Relaxed crystal structures

MgZn4Be3Te8 (P-4), relaxed in r2SCAN:
{"group": "P-4", "cell": {"a": 5.985, "c": 11.982}, "sites": [["Mg", "1a", 0, 0, 0], ["Be", "1d", 0.5, 0.5, 0.5], ["Be", "2g", 0, 0.5, 0.2593], ["Zn", "1b", 0, 0, 0.5], ["Zn", "1c", 0.5, 0.5, 0], ["Zn", "2g", 0, 0.5, 0.7414], ["Te", "4h", 0.242, 0.2697, 0.1387], ["Te", "4h", 0.727, 0.7523, 0.6203]]}

MgZn4Be3Te8 (P-4), relaxed in HSEsol:
{"group": "P-4", "cell": {"a": 5.93, "c": 11.887}, "sites": [["Mg", "1a", 0, 0, 0], ["Be", "1d", 0.5, 0.5, 0.5], ["Be", "2g", 0, 0.5, 0.2598], ["Zn", "1b", 0, 0, 0.5], ["Zn", "1c", 0.5, 0.5, 0], ["Zn", "2g", 0, 0.5, 0.7414], ["Te", "4h", 0.2411, 0.2704, 0.1391], ["Te", "4h", 0.7259, 0.7522, 0.6202]]}

ZnBeTe2 (Pca21), relaxed in r2SCAN:
{"group": "Pca2_1", "cell": {"a": 7.168, "b": 8.327, "c": 13.628}, "sites": [["Be", "4a", 0.9108, 0.8751, 0], ["Zn", "4a", 0.9154, 0.3753, 0.0002], ["Be", "4a", 0.2487, 0.3754, 0.2504], ["Zn", "4a", 0.248, 0.8741, 0.251], ["Te", "4a", 0.9037, 0.8622, 0.1815], ["Te", "4a", 0.9242, 0.3882, 0.1939], ["Te", "4a", 0.2425, 0.3625, 0.4302], ["Te", "4a", 0.2624, 0.887, 0.4442]]}

MgZn4Be3Te8 (P1), relaxed in r2SCAN:
{"group": "P1", "cell": {"a": 5.988, "b": 7.321, "c": 11.206, "alpha": 89.95, "beta": 74.53, "gamma": 65.84}, "sites": [["Mg", "1a", 0, 0, 0], ["Be", "1a", 0.6194, 0.6234, 0.1322], ["Zn", "1a", 0.244, 0.2569, 0.2576], ["Zn", "1a", 0.8762, 0.8717, 0.3821], ["Be", "1a", 0.5049, 0.4993, 0.5002], ["Be", "1a", 0.1352, 0.1254, 0.6179], ["Zn", "1a", 0.7601, 0.7423, 0.7428], ["Zn", "1a", 0.3775, 0.3784, 0.8686], ["Te", "1a", 0.2125, 0.9243, 0.1939], ["Te", "1a", 0.7879, 0.5626, 0.3161], ["Te", "1a", 0.4334, 0.2017, 0.4484], ["Te", "1a", 0.0977, 0.8096, 0.564], ["Te", "1a", 0.7083, 0.4221, 0.6709], ["Te", "1a", 0.318, 0.0632, 0.7936], ["Te", "1a", 0.9112, 0.6746, 0.946], ["Te", "1a", 0.5442, 0.3389, 0.0687]]}
